Relaxed point defects in GeS2 (P21/c)

Each is one defect in a periodic cell, named by the atoms that it adds and removes. Nearby atoms may have rearranged, and its site needn't be the most stable one. Unless it was free, the lattice is the bulk crystal's, which may come from another functional.

Co in place of one Ge atom (CoGe31S64, atomic moments summing to 0.9 μB), loosely relaxed in r2SCAN+rVV10:
96
Lattice="6.5523 0 11.4484 6.886 0 -11.4385 0 16.1224 0" pbc="T T T"
S 7.347 5.334 -10.275
S 7.977 10.95 -9.093
Ge 5.787 10.527 -8.949
Ge 5.67 4.952 -8.85
Ge 7.998 13.042 -8.334
Ge 7.899 2.497 -8.18
S 5.691 2.846 -8.131
S 8.979 4.198 -7.195
S 8.326 0.596 -7.084
S 5.644 6.307 -7.085
S 5.03 9.9 -6.934
S 6.31 13.389 -6.915
S 3.957 2.663 -4.609
S 7.283 2.691 -4.589
S 10.678 2.723 -4.569
S 5.328 15.534 -4.319
S 8.849 6.571 -4.206
S 7.865 9.44 -4.198
S 4.612 11.981 -4.135
S 11.183 8.453 -3.674
Ge 2.337 8.12 -3.359
S 4.54 8.476 -3.378
S 7.958 13.206 -3.313
Ge 2.264 2.44 -3.179
Ge 8.964 2.459 -3.17
Ge 5.603 3.118 -3.187
Ge 5.757 13.66 -3.187
Co 9.159 8.339 -2.905
Ge 11.411 10.436 -2.755
Ge 7.857 11.074 -2.701
S 5.596 5.236 -2.55
Ge 7.802 5.664 -2.487
Ge 4.56 10.511 -2.47
Ge 4.505 0.054 -2.329
Ge 11.202 0.075 -2.306
S 2.298 0.411 -2.243
S 9 0.421 -2.244
S 2.238 3.948 -1.553
S 8.892 3.941 -1.531
S 9.548 10.221 -1.456
S 5.58 1.788 -1.398
S 12.284 1.796 -1.354
S 1.486 7.499 -1.38
S 8.097 7.46 -1.232
S 4.976 14.312 -1.194
S 11.657 14.315 -1.196
S 2.845 10.813 -1.086
S 6.29 10.819 -1.119
S 8.498 1.847 1.232
S 3.864 5.344 1.178
S 7.16 5.332 1.204
S 10.583 5.356 1.155
S 1.841 1.898 1.262
S 5.205 8.642 1.433
S 11.926 8.628 1.401
S 1.161 14.427 1.368
S 7.858 14.379 1.391
S 11.142 12.157 1.53
S 4.487 12.199 1.562
S 11.156 15.715 2.24
S 4.456 15.736 2.28
Ge 8.956 16.094 2.341
Ge 2.258 0.004 2.353
S 7.814 10.923 2.45
Ge 5.618 10.532 2.545
Ge 5.491 4.96 2.639
Ge 2.149 5.647 2.567
Ge 8.88 5.629 2.566
Ge 11.156 13.678 3.149
Ge 7.719 2.469 3.241
Ge 7.828 13.03 3.157
Ge 4.46 13.701 3.191
S 5.522 2.859 3.371
Ge 4.359 8.035 3.423
Ge 11.114 8.023 3.405
S 2.156 7.69 3.451
S 8.909 7.669 3.472
S 8.873 4.133 4.2
S 8.16 0.578 4.348
S 5.439 6.321 4.394
S 4.805 9.914 4.538
S 2.733 13.432 4.572
S 6.157 13.414 4.584
S 9.476 13.429 4.591
S 7.109 2.727 6.89
S 8.461 6.259 6.946
S 7.846 9.861 7.119
S 5.148 15.594 7.136
S 4.394 12.091 7.232
S 7.772 13.309 8.142
Ge 5.575 13.707 8.245
Ge 5.43 3.135 8.308
Ge 7.644 5.614 8.933
Ge 7.794 11.213 8.883
S 5.444 5.249 8.996
S 6.059 10.818 10.235

Co in place of one Ge atom (CoGe31S64, charge +2, atomic moments summing to 0.6 μB), loosely relaxed in r2SCAN+rVV10:
96
Lattice="6.5523 0 11.4484 6.886 0 -11.4385 0 16.1224 0" pbc="T T T"
S 7.359 5.333 -10.293
S 8.004 10.96 -9.073
Ge 5.694 4.955 -8.859
Ge 5.818 10.532 -8.924
Ge 8.021 13.056 -8.313
Ge 7.926 2.494 -8.194
S 5.718 2.862 -8.1
S 9.041 4.202 -7.243
S 8.371 0.609 -7.087
S 5.646 6.298 -7.084
S 5.066 9.891 -6.907
S 6.331 13.409 -6.898
S 3.966 2.699 -4.62
S 10.69 2.676 -4.622
S 7.294 2.815 -4.61
S 5.333 15.553 -4.339
S 8.793 6.578 -4.187
S 7.789 9.407 -4.152
S 4.601 11.977 -4.15
S 11.137 8.352 -3.426
S 4.46 8.499 -3.396
S 7.947 13.196 -3.358
Ge 2.26 8.102 -3.339
Ge 2.271 2.422 -3.196
Ge 8.974 2.413 -3.23
Ge 5.601 3.123 -3.187
Ge 5.734 13.675 -3.216
Co 9.092 8.341 -2.897
Ge 7.789 11.115 -2.68
Ge 11.393 10.433 -2.63
S 5.629 5.241 -2.464
Ge 4.49 10.525 -2.474
Ge 11.131 0.002 -2.354
Ge 7.83 5.558 -2.443
Ge 4.513 0.058 -2.34
S 2.31 0.396 -2.26
S 8.931 0.378 -2.324
S 2.261 3.924 -1.561
S 9.008 3.891 -1.563
S 12.235 1.707 -1.398
S 5.597 1.793 -1.41
S 1.449 7.458 -1.354
S 9.45 10.18 -1.448
S 8.28 7.367 -1.191
S 11.565 14.243 -1.232
S 5.003 14.317 -1.207
S 2.801 10.818 -1.064
S 6.239 10.786 -1.12
S 3.873 5.405 1.1
S 7.213 5.385 1.118
S 10.613 5.354 1.135
S 8.54 1.842 1.179
S 1.825 1.889 1.237
S 11.951 8.637 1.414
S 5.194 8.678 1.394
S 1.18 14.423 1.374
S 7.881 14.37 1.384
S 11.152 12.15 1.564
S 4.498 12.21 1.568
S 4.481 15.745 2.246
S 11.179 15.712 2.217
Ge 2.28 0.008 2.341
Ge 8.979 16.097 2.314
S 7.836 10.929 2.441
Ge 5.515 4.988 2.531
Ge 2.175 5.658 2.521
Ge 8.907 5.658 2.53
Ge 5.642 10.547 2.54
Ge 7.739 2.477 3.172
S 5.539 2.88 3.238
Ge 7.85 13.036 3.164
Ge 4.48 13.723 3.193
Ge 11.175 13.691 3.168
S 2.17 7.688 3.45
Ge 4.371 8.045 3.381
Ge 11.132 8.03 3.412
S 8.924 7.684 3.458
S 8.843 4.159 4.16
S 8.166 0.603 4.306
S 5.468 6.319 4.313
S 4.825 9.896 4.528
S 6.173 13.419 4.585
S 2.761 13.459 4.584
S 9.488 13.459 4.601
S 7.115 2.691 6.868
S 8.408 6.249 6.952
S 5.067 15.508 7.086
S 7.679 9.813 7.186
S 4.378 11.953 7.233
S 7.714 13.281 8.147
Ge 5.514 13.648 8.221
Ge 5.43 3.065 8.282
Ge 7.633 5.573 8.945
Ge 7.734 11.205 8.925
S 5.439 5.161 9.044
S 6.024 10.842 10.338

Ga in place of one Ge atom (GaGe31S64, charge +1), loosely relaxed in r2SCAN+rVV10:
96
Lattice="6.5523 0 11.4484 6.886 0 -11.4385 0 16.1224 0" pbc="T T T"
S 7.42 5.332 -10.197
S 7.997 10.908 -9.062
Ge 5.803 10.514 -8.946
Ge 5.703 4.942 -8.827
Ge 8.017 13.013 -8.346
Ge 7.934 2.439 -8.206
S 5.74 2.849 -8.071
S 9.135 4.05 -7.209
S 8.351 0.529 -7.132
S 5.621 6.305 -7.077
S 5.002 9.896 -6.946
S 6.324 13.399 -6.94
S 3.742 2.718 -4.693
S 7.265 2.487 -4.578
S 8.793 6.211 -4.648
S 7.951 9.707 -4.412
S 5.302 15.54 -4.409
S 4.483 12.036 -4.235
S 10.248 3.176 -3.706
Ge 5.502 3.188 -3.459
Ge 9.165 8.087 -3.467
S 4.485 8.496 -3.54
S 11.342 8.524 -3.527
S 7.897 13.168 -3.501
Ge 2.285 8.157 -3.38
Ge 5.729 13.629 -3.296
Ge 2.166 2.495 -3.116
Ge 7.917 5.57 -2.724
Ge 7.909 11.101 -2.676
Ga 7.917 1.716 -2.563
S 5.715 5.224 -2.593
Ge 4.51 10.525 -2.612
Ge 11.271 10.555 -2.584
Ge 4.503 0.018 -2.422
S 2.335 0.465 -2.174
Ge 11.12 0.007 -2.073
S 9.194 3.687 -1.993
S 8.904 16.053 -1.769
S 5.676 1.844 -1.574
S 2.374 3.985 -1.5
S 8.369 7.355 -1.486
S 1.624 7.592 -1.308
S 5.032 14.333 -1.267
S 9.527 10.712 -1.205
S 2.827 10.84 -1.189
S 6.229 10.796 -1.242
S 11.76 14.233 -1.094
S 12.173 1.71 -1.027
S 7.235 5.319 1.069
S 10.632 5.311 1.142
S 1.819 1.848 1.216
S 8.558 1.874 1.159
S 3.884 5.403 1.157
S 1.179 14.365 1.327
S 7.881 14.37 1.325
S 5.203 8.643 1.38
S 11.954 8.615 1.394
S 11.168 12.138 1.52
S 4.48 12.177 1.508
S 4.47 15.713 2.204
S 11.186 15.711 2.17
Ge 8.987 16.09 2.246
Ge 2.269 16.072 2.293
S 7.837 10.938 2.367
Ge 5.566 4.958 2.526
Ge 8.903 5.632 2.505
Ge 5.645 10.533 2.487
Ge 2.227 5.603 2.642
Ge 7.839 13.036 3.107
Ge 4.473 13.684 3.131
Ge 11.182 13.68 3.11
Ge 7.741 2.474 3.159
S 5.544 2.845 3.216
S 8.905 7.663 3.416
Ge 4.449 8.026 3.398
Ge 11.111 8.025 3.385
S 2.252 7.636 3.557
S 8.826 4.155 4.157
S 8.181 0.584 4.253
S 5.587 6.304 4.295
S 4.892 9.906 4.503
S 2.765 13.42 4.538
S 6.163 13.414 4.535
S 9.483 13.468 4.534
S 8.295 6.254 7.029
S 6.849 2.75 7.13
S 7.74 9.849 7.088
S 4.348 12.094 7.26
S 4.976 15.679 7.294
S 7.702 13.332 8.042
Ge 5.511 13.728 8.268
Ge 5.396 3.196 8.771
Ge 7.735 11.243 8.821
Ge 7.712 5.681 9.108
S 5.552 5.274 9.516
S 6.067 10.869 10.258

Ga in place of one Ge atom (GaGe63S128, charge -1), relaxed in r2SCAN+rVV10:
192
Lattice="-13.2715 0 -11.4533 13.6051 0 -11.4336 0.1668 -16.1224 -11.4434" pbc="T T T"
Ge 1.511 -13.66 -31.141
S -0.687 -13.267 -31.051
S 1.923 -15.538 -30.005
S -2.423 -13.429 -27.496
S 0.886 -13.42 -27.479
S 4.294 -13.436 -27.491
S 2.265 -9.923 -27.414
Ge 2.652 -7.986 -26.332
S -1.851 -7.624 -26.338
Ge -4.13 -13.678 -26.09
Ge 2.585 -13.68 -26.083
Ge -0.783 -13.006 -26.055
Ge 5.929 -13.018 -26.048
Ge -5.287 -10.51 -25.425
Ge 1.456 -10.505 -25.426
S -0.751 -10.914 -25.331
S 5.95 -10.914 -25.331
Ge -8.636 -16.095 -25.231
Ge -1.914 -16.078 -25.229
Ge 4.797 -16.085 -25.224
S -4.116 -15.712 -25.173
S 2.598 -15.717 -25.171
S 9.311 -15.71 -25.154
S -4.15 -12.182 -24.458
S 2.567 -12.197 -24.446
S -7.548 -14.365 -24.289
S -0.83 -14.358 -24.285
S 5.883 -14.364 -24.278
S -4.872 -8.639 -24.288
S 1.858 -8.633 -24.313
S 3.199 -5.421 -23.971
S -0.147 -5.316 -23.994
S -9.229 -10.759 -21.777
S -5.917 -10.784 -21.754
S -2.512 -10.758 -21.768
S 4.209 -10.755 -21.766
S -11.295 -14.303 -21.7
S -4.573 -14.297 -21.691
S 2.147 -14.3 -21.686
S 8.864 -14.299 -21.679
S 0.8 -10.776 -21.749
S 7.519 -10.787 -21.743
S -1.185 -7.481 -21.506
S 5.554 -7.487 -21.48
S 1.502 -1.766 -21.495
S -1.898 -3.917 -21.339
S 4.806 -3.933 -21.324
S -1.93 -0.406 -20.594
Ge 2.583 -0.045 -20.551
S -5.279 -5.207 -20.45
Ge -10.936 -10.497 -20.37
Ge -4.218 -10.495 -20.362
Ge 2.5 -10.495 -20.361
Ge 9.219 -10.498 -20.354
Ge -0.76 -5.594 -20.391
Ge 5.952 -5.596 -20.362
S 1.44 -5.211 -20.449
Ge -7.594 -11.161 -20.329
Ge -0.873 -11.164 -20.324
Ge 5.841 -11.165 -20.318
Ge 12.562 -11.161 -20.314
Ge -5.377 -13.658 -19.698
Ge 1.344 -13.66 -19.693
Ge 8.062 -13.659 -19.687
Ge -5.263 -3.106 -19.723
Ge 1.457 -3.112 -19.726
Ge -1.921 -2.445 -19.689
Ge 4.801 -2.443 -19.687
S -7.575 -13.267 -19.61
S -0.854 -13.27 -19.606
S 5.863 -13.271 -19.599
Ge -8.724 -8.096 -19.498
Ge -1.995 -8.093 -19.51
Ge 4.722 -8.098 -19.494
S -4.2 -8.469 -19.436
S 2.518 -8.468 -19.433
S 9.232 -8.468 -19.435
S -10.952 -11.998 -18.738
S -4.237 -11.994 -18.73
S 2.486 -11.994 -18.728
S 9.203 -11.995 -18.72
S -4.961 -15.536 -18.564
S 1.76 -15.536 -18.556
S 8.476 -15.537 -18.552
S -7.642 -9.824 -18.555
S -0.923 -9.822 -18.555
S 5.799 -9.826 -18.545
S 12.521 -9.821 -18.542
S -8.277 -6.232 -18.365
S -1.554 -6.224 -18.385
S 5.154 -6.23 -18.362
S -6.941 -2.732 -18.301
S -3.629 -2.693 -18.278
S -0.218 -2.725 -18.3
S 3.092 -2.696 -18.28
S 6.499 -2.72 -18.293
S -2.601 -13.398 -16.058
S -5.997 -13.395 -16.035
S 0.728 -13.378 -16.031
S 4.128 -13.416 -16.045
S 7.442 -13.397 -16.027
S -4.651 -9.888 -15.971
S 2.064 -9.885 -15.967
S 8.784 -9.876 -15.962
S -12.025 -6.322 -15.837
S -5.277 -6.297 -15.788
S 1.419 -6.298 -15.778
S 8.1 -6.311 -15.765
S -7.976 -0.604 -15.769
S -1.257 -0.585 -15.775
S 5.457 -0.584 -15.769
S -8.693 -4.158 -15.59
S -1.976 -4.13 -15.61
S 4.723 -4.12 -15.601
S 11.415 -4.091 -15.559
S -8.729 -7.667 -14.912
S -2.006 -7.658 -14.891
S 4.703 -7.649 -14.889
Ge -4.212 -8.02 -14.838
Ge 2.504 -8.02 -14.833
Ge 9.24 -8.005 -14.825
S -5.363 -2.857 -14.719
S 1.357 -2.851 -14.725
S 8.072 -2.852 -14.725
Ge -4.297 -13.687 -14.643
Ge 2.423 -13.681 -14.636
Ge -0.96 -13.02 -14.613
Ge 5.766 -13.019 -14.601
Ge -7.574 -2.494 -14.635
Ge -0.842 -2.464 -14.641
Ge 5.881 -2.464 -14.636
Ge -5.457 -10.524 -13.979
Ge 1.26 -10.524 -13.974
Ge -1.999 -5.626 -13.974
Ge 4.721 -5.617 -13.968
Ga -12.044 -4.95 -14.03
Ge -5.35 -4.963 -14.006
Ge 1.376 -4.956 -14.006
Ge 8.099 -4.961 -14
S -0.936 -10.911 -13.895
S 5.786 -10.914 -13.883
Ge -8.753 -5.66 -13.932
Ge 11.475 -5.59 -13.921
Ge -2.087 -16.104 -13.798
S 2.435 -15.708 -13.72
S -4.318 -12.188 -13.008
S 2.409 -12.179 -13.003
S -1.015 -14.36 -12.849
S -5.037 -8.646 -12.847
S 1.677 -8.641 -12.844
S -7 -5.358 -12.584
S -3.698 -5.368 -12.569
S 3.01 -5.364 -12.563
S 9.707 -5.382 -12.555
S -0.299 -5.337 -12.583
S 6.408 -5.321 -12.576
S -8.366 -1.826 -12.642
S -1.641 -1.821 -12.648
S 5.07 -1.826 -12.644
S 11.831 -1.814 -12.647
S -2.68 -10.759 -10.327
S 0.635 -10.786 -10.306
S -5.388 -1.759 -10.052
S -1.342 -7.478 -10.042
S 5.377 -7.478 -10.038
S 1.338 -1.765 -10.041
S 8.058 -1.762 -10.041
S -2.071 -3.933 -9.882
S 4.653 -3.934 -9.876
S -8.819 -0.406 -9.165
S -2.099 -0.408 -9.168
S 4.622 -0.411 -9.159
Ge -4.299 -0.04 -9.11
Ge 2.421 -0.04 -9.101
Ge 9.142 -0.04 -9.097
S -5.454 -5.206 -9.002
S 1.267 -5.205 -9.006
Ge -0.931 -5.596 -8.909
Ge 5.794 -5.598 -8.906
Ge -5.427 -3.104 -8.28
Ge 1.29 -3.108 -8.265
Ge -2.082 -2.44 -8.244
Ge 4.63 -2.443 -8.236
S 2.346 -8.468 -7.996
Ge -2.169 -8.094 -8.049
S -1.74 -6.227 -6.918
S -3.792 -2.691 -6.838
S -0.391 -2.732 -6.849
S 2.929 -2.7 -6.826
S -1.466 -0.577 -4.349
S 1.212 -2.819 -3.335
Ge -0.938 -2.458 -3.216

Ga in place of one Ge atom (GaGe63S128, atomic moments summing to 0.6 μB), relaxed in r2SCAN+rVV10:
192
Lattice="-13.2715 0 -11.4533 13.6051 0 -11.4336 0.1668 -16.1224 -11.4434" pbc="T T T"
Ge 1.511 -13.661 -31.136
S -0.686 -13.269 -31.046
S 1.93 -15.539 -30.001
S -2.424 -13.421 -27.497
S 0.889 -13.4 -27.478
S 4.297 -13.43 -27.494
S 2.229 -9.902 -27.424
Ge 2.687 -8.019 -26.306
S -1.837 -7.637 -26.318
Ge -4.128 -13.678 -26.087
Ge 2.588 -13.682 -26.088
Ge -0.786 -13.011 -26.055
Ge 5.932 -13.018 -26.049
Ge -5.284 -10.516 -25.421
Ge 1.437 -10.515 -25.422
S -0.762 -10.91 -25.331
S 5.951 -10.917 -25.324
Ge -8.642 -16.089 -25.228
Ge -1.911 -16.078 -25.225
Ge 4.805 -16.081 -25.219
S -4.113 -15.71 -25.168
S 2.604 -15.712 -25.165
S 9.316 -15.708 -25.143
S -4.145 -12.183 -24.452
S 2.574 -12.185 -24.454
S -7.563 -14.362 -24.283
S -0.829 -14.353 -24.282
S 5.891 -14.359 -24.276
S -4.869 -8.636 -24.289
S 1.873 -8.637 -24.305
S 3.21 -5.434 -23.965
S -0.144 -5.311 -23.979
S -9.23 -10.757 -21.777
S -5.916 -10.785 -21.754
S -2.512 -10.757 -21.769
S 4.209 -10.756 -21.764
S -11.291 -14.301 -21.695
S -4.574 -14.297 -21.689
S 2.15 -14.299 -21.686
S 8.864 -14.298 -21.679
S 0.803 -10.781 -21.75
S 7.52 -10.788 -21.742
S -1.188 -7.481 -21.499
S 5.556 -7.489 -21.475
S 1.508 -1.764 -21.49
S -1.899 -3.923 -21.332
S 4.817 -3.934 -21.326
S -1.928 -0.407 -20.607
Ge 2.59 -0.042 -20.547
Ge -10.937 -10.5 -20.37
Ge -4.218 -10.496 -20.362
Ge 2.501 -10.496 -20.359
Ge 9.219 -10.499 -20.353
Ge -0.759 -5.598 -20.378
Ge 5.956 -5.6 -20.356
S -5.275 -5.208 -20.448
S 1.441 -5.21 -20.446
Ge -7.594 -11.165 -20.331
Ge -0.874 -11.163 -20.326
Ge 5.843 -11.165 -20.317
Ge 12.563 -11.166 -20.315
Ge -5.375 -13.659 -19.695
Ge 1.346 -13.659 -19.693
Ge 8.062 -13.66 -19.685
Ge -5.258 -3.105 -19.723
Ge 1.46 -3.11 -19.721
Ge -1.916 -2.44 -19.689
Ge 4.803 -2.442 -19.686
S -7.574 -13.268 -19.608
S -0.853 -13.268 -19.608
S 5.864 -13.27 -19.599
Ge -8.722 -8.1 -19.505
Ge -1.999 -8.098 -19.504
Ge 4.722 -8.103 -19.488
S -4.203 -8.47 -19.434
S 2.519 -8.469 -19.43
S 9.234 -8.468 -19.432
S -10.949 -11.999 -18.737
S -4.235 -11.995 -18.728
S 2.488 -11.995 -18.726
S 9.203 -11.995 -18.718
S -4.958 -15.538 -18.562
S 1.761 -15.537 -18.559
S 8.482 -15.538 -18.552
S -7.639 -9.824 -18.558
S -0.919 -9.823 -18.554
S 5.801 -9.828 -18.542
S 12.518 -9.826 -18.542
S -8.277 -6.234 -18.371
S -1.554 -6.229 -18.376
S 5.158 -6.233 -18.358
S -6.938 -2.729 -18.302
S -3.622 -2.694 -18.279
S -0.217 -2.727 -18.298
S 3.097 -2.699 -18.278
S 6.501 -2.726 -18.292
S -2.601 -13.405 -16.053
S -5.996 -13.4 -16.035
S 0.724 -13.382 -16.036
S 4.127 -13.429 -16.045
S 7.442 -13.397 -16.023
S -4.654 -9.887 -15.97
S 2.07 -9.887 -15.966
S 8.79 -9.878 -15.96
S -11.995 -6.304 -15.804
S -5.287 -6.294 -15.785
S 1.422 -6.3 -15.776
S 8.14 -6.296 -15.775
S -7.986 -0.595 -15.772
S -1.252 -0.58 -15.771
S 5.463 -0.58 -15.766
S -8.693 -4.156 -15.591
S -1.98 -4.126 -15.607
S 4.738 -4.124 -15.602
S 11.482 -4.128 -15.586
S -8.714 -7.647 -14.95
S -2.011 -7.655 -14.896
S 4.71 -7.651 -14.888
Ge -4.214 -8.02 -14.838
Ge 2.508 -8.021 -14.832
Ge 9.237 -8.012 -14.825
S -5.368 -2.852 -14.733
S 1.359 -2.853 -14.726
S 8.076 -2.849 -14.722
Ge -4.299 -13.682 -14.639
Ge 2.417 -13.684 -14.642
Ge -0.958 -13.006 -14.616
Ge 5.763 -13.018 -14.602
Ge -7.57 -2.475 -14.636
Ge -0.84 -2.461 -14.639
Ge 5.88 -2.46 -14.636
Ge -5.457 -10.524 -13.977
Ge 1.268 -10.523 -13.972
Ge -1.994 -5.625 -13.974
Ge 4.722 -5.621 -13.967
Ge -5.336 -4.956 -14.01
Ge 1.378 -4.957 -14.005
Ge 8.096 -4.954 -14.003
Ga -12.046 -4.926 -13.979
S -0.93 -10.905 -13.891
S 5.789 -10.914 -13.88
Ge -8.725 -5.649 -13.938
Ge 11.471 -5.61 -13.916
Ge -2.087 -16.082 -13.795
S 2.426 -15.715 -13.709
S -4.319 -12.187 -13.004
S 2.408 -12.19 -13.004
S -1.008 -14.354 -12.851
S -5.044 -8.642 -12.847
S 1.689 -8.644 -12.839
S 11.858 -1.812 -12.659
S -6.995 -5.354 -12.581
S -3.697 -5.364 -12.568
S 3.015 -5.364 -12.562
S 9.72 -5.352 -12.555
S -0.298 -5.337 -12.582
S 6.418 -5.33 -12.578
S -8.379 -1.831 -12.645
S -1.637 -1.82 -12.644
S 5.08 -1.823 -12.641
S -2.679 -10.757 -10.326
S 0.635 -10.788 -10.307
S -5.381 -1.765 -10.052
S -1.343 -7.479 -10.045
S 5.379 -7.48 -10.042
S 1.343 -1.765 -10.047
S 8.056 -1.761 -10.041
S -2.07 -3.937 -9.883
S 4.656 -3.935 -9.88
S -8.812 -0.407 -9.166
S -2.097 -0.405 -9.169
S 4.627 -0.408 -9.162
Ge -4.299 -0.039 -9.109
Ge 2.425 -0.039 -9.103
Ge 9.143 -0.039 -9.098
S -5.45 -5.208 -9.005
S 1.273 -5.209 -9.005
Ge -0.925 -5.599 -8.914
Ge 5.798 -5.599 -8.912
Ge -5.425 -3.107 -8.279
Ge 1.296 -3.108 -8.275
Ge -2.083 -2.437 -8.251
Ge 4.637 -2.44 -8.243
Ge -2.168 -8.102 -8.054
S 2.348 -8.47 -7.995
S -1.72 -6.238 -6.917
S -0.387 -2.729 -6.858
S -3.787 -2.696 -6.837
S 2.934 -2.697 -6.832
S -1.491 -0.568 -4.364
S 1.197 -2.855 -3.435
Ge -0.964 -2.431 -3.236

Ni in place of one Ge atom (Ge31NiS64, charge -2, atomic moments summing to 1.7 μB), relaxed in r2SCAN+rVV10:
96
Lattice="6.5523 0 11.4484 6.886 0 -11.4385 0 16.1224 0" pbc="T T T"
S 7.363 5.289 -10.31
S 8.002 10.93 -8.98
Ge 5.669 4.923 -8.901
Ge 5.805 10.517 -8.912
Ge 8.022 13.042 -8.275
Ge 7.901 2.48 -8.146
S 5.696 2.837 -8.144
S 9.036 4.171 -7.222
S 5.631 6.285 -7.135
S 8.326 0.589 -7.039
S 4.982 9.848 -6.938
S 6.329 13.423 -6.874
S 3.915 2.677 -4.668
S 7.328 2.8 -4.634
S 10.554 2.518 -4.454
S 8.616 6.277 -4.532
S 5.287 15.541 -4.37
S 7.988 9.873 -4.322
S 4.609 11.991 -4.174
Ge 2.331 8.068 -3.372
Ge 9.008 8.099 -3.36
S 4.536 8.464 -3.406
S 11.224 8.477 -3.379
Ge 2.214 2.444 -3.265
Ge 5.646 3.137 -3.33
S 7.911 13.32 -3.242
Ge 5.709 13.694 -3.203
Ni 8.805 2.244 -3.022
Ge 7.939 11.209 -2.553
S 5.607 5.225 -2.53
Ge 7.843 5.519 -2.526
Ge 4.559 10.51 -2.528
Ge 11.265 10.512 -2.495
Ge 4.45 0.094 -2.387
S 2.244 0.402 -2.344
Ge 11.174 0.045 -2.125
S 9.078 0.372 -1.782
S 2.259 3.933 -1.614
S 8.969 3.938 -1.584
S 5.511 1.819 -1.488
S 12.481 1.72 -1.368
S 1.486 7.445 -1.402
S 8.142 7.492 -1.412
S 4.87 14.336 -1.235
S 2.845 10.789 -1.136
S 6.253 10.818 -1.132
S 9.562 10.813 -1.089
S 11.856 14.255 -1.105
S 3.878 5.344 1.108
S 7.17 5.288 1.089
S 10.614 5.301 1.067
S 8.489 1.848 1.156
S 1.837 1.866 1.285
S 11.983 8.644 1.379
S 5.215 8.667 1.378
S 7.899 14.341 1.352
S 1.204 14.4 1.41
S 4.494 12.221 1.574
S 11.217 12.175 1.564
S 11.169 15.718 2.225
S 4.469 15.734 2.332
Ge 8.96 16.105 2.267
Ge 2.267 -0.001 2.404
Ge 2.173 5.59 2.521
Ge 8.892 5.578 2.45
Ge 5.616 10.537 2.531
S 7.815 10.925 2.471
Ge 5.52 4.951 2.551
Ge 7.724 2.463 3.177
Ge 7.841 13.046 3.154
Ge 4.474 13.7 3.228
Ge 11.186 13.705 3.172
S 5.528 2.866 3.314
S 8.911 7.637 3.329
Ge 11.112 7.991 3.344
S 2.174 7.656 3.378
Ge 4.372 8.021 3.358
S 8.864 4.141 4.134
S 8.164 0.573 4.284
S 5.47 6.322 4.31
S 4.792 9.888 4.51
S 2.764 13.418 4.628
S 6.183 13.415 4.605
S 9.49 13.436 4.59
S 7.053 2.763 6.846
S 8.437 6.229 6.918
S 7.82 9.797 7.11
S 5.009 15.565 7.227
S 4.411 12.014 7.326
S 7.764 13.251 8.068
Ge 5.308 3.017 8.271
Ge 5.565 13.703 8.279
Ge 7.766 11.18 8.849
Ge 7.59 5.553 8.901
S 5.416 5.161 8.997
S 6.117 10.779 10.301

Ni in place of one Ge atom (Ge31NiS64, atomic moments summing to 1.6 μB), loosely relaxed in r2SCAN+rVV10:
96
Lattice="6.5523 0 11.4484 6.886 0 -11.4385 0 16.1224 0" pbc="T T T"
S 7.354 5.326 -10.277
S 7.977 10.962 -9.114
Ge 5.79 10.528 -8.955
Ge 5.676 4.951 -8.851
Ge 7.999 13.051 -8.346
Ge 7.915 2.5 -8.18
S 5.706 2.848 -8.127
S 8.995 4.203 -7.195
S 8.349 0.597 -7.091
S 5.656 6.308 -7.089
S 5.039 9.9 -6.94
S 6.316 13.387 -6.92
S 3.959 2.668 -4.615
S 7.291 2.663 -4.602
S 10.69 2.69 -4.565
S 7.794 9.532 -4.301
S 5.312 15.54 -4.335
S 8.839 6.555 -4.203
S 4.569 12 -4.146
S 11.248 8.37 -3.584
Ge 2.322 8.104 -3.359
S 4.523 8.477 -3.422
S 7.947 13.226 -3.338
Ge 2.274 2.434 -3.176
Ge 8.967 2.404 -3.181
Ge 5.615 3.116 -3.202
Ge 5.743 13.664 -3.207
Ni 9.132 8.35 -2.935
Ge 7.829 11.086 -2.769
Ge 11.416 10.387 -2.749
S 5.634 5.239 -2.571
Ge 7.846 5.615 -2.47
Ge 4.546 10.506 -2.499
Ge 11.19 0.024 -2.308
Ge 4.508 0.058 -2.338
S 8.987 0.367 -2.261
S 2.303 0.407 -2.24
S 2.265 3.943 -1.554
S 8.901 3.87 -1.532
S 9.509 10.215 -1.499
S 5.589 1.792 -1.411
S 1.492 7.48 -1.373
S 12.274 1.738 -1.345
S 8.211 7.37 -1.193
S 6.284 10.816 -1.162
S 4.987 14.318 -1.205
S 11.628 14.261 -1.2
S 2.844 10.777 -1.089
S 10.592 5.354 1.149
S 8.496 1.844 1.231
S 7.166 5.349 1.197
S 3.87 5.356 1.176
S 1.852 1.908 1.258
S 5.21 8.644 1.429
S 11.93 8.629 1.393
S 1.163 14.441 1.358
S 7.864 14.375 1.394
S 4.501 12.2 1.549
S 11.132 12.153 1.53
S 11.156 15.712 2.243
Ge 2.273 0.011 2.341
S 4.47 15.739 2.259
Ge 8.956 16.094 2.343
Ge 5.621 10.532 2.543
S 7.819 10.916 2.46
Ge 5.498 4.967 2.635
Ge 8.89 5.633 2.558
Ge 2.153 5.65 2.564
Ge 11.158 13.675 3.149
Ge 7.719 2.472 3.238
Ge 7.831 13.026 3.16
Ge 4.466 13.706 3.175
S 5.523 2.865 3.364
S 2.153 7.695 3.444
Ge 4.356 8.04 3.416
Ge 11.126 8.024 3.4
S 8.921 7.667 3.474
S 8.874 4.136 4.194
S 8.158 0.583 4.348
S 5.437 6.329 4.389
S 4.793 9.917 4.533
S 2.739 13.437 4.556
S 6.155 13.42 4.578
S 9.478 13.435 4.592
S 7.108 2.705 6.902
S 8.434 6.244 6.95
S 7.804 9.838 7.133
S 5.137 15.546 7.135
S 4.403 12.03 7.22
S 7.759 13.284 8.161
Ge 5.56 13.658 8.245
Ge 5.432 3.092 8.328
Ge 7.64 5.594 8.944
Ge 7.78 11.189 8.901
S 5.445 5.196 9.045
S 6.04 10.815 10.254
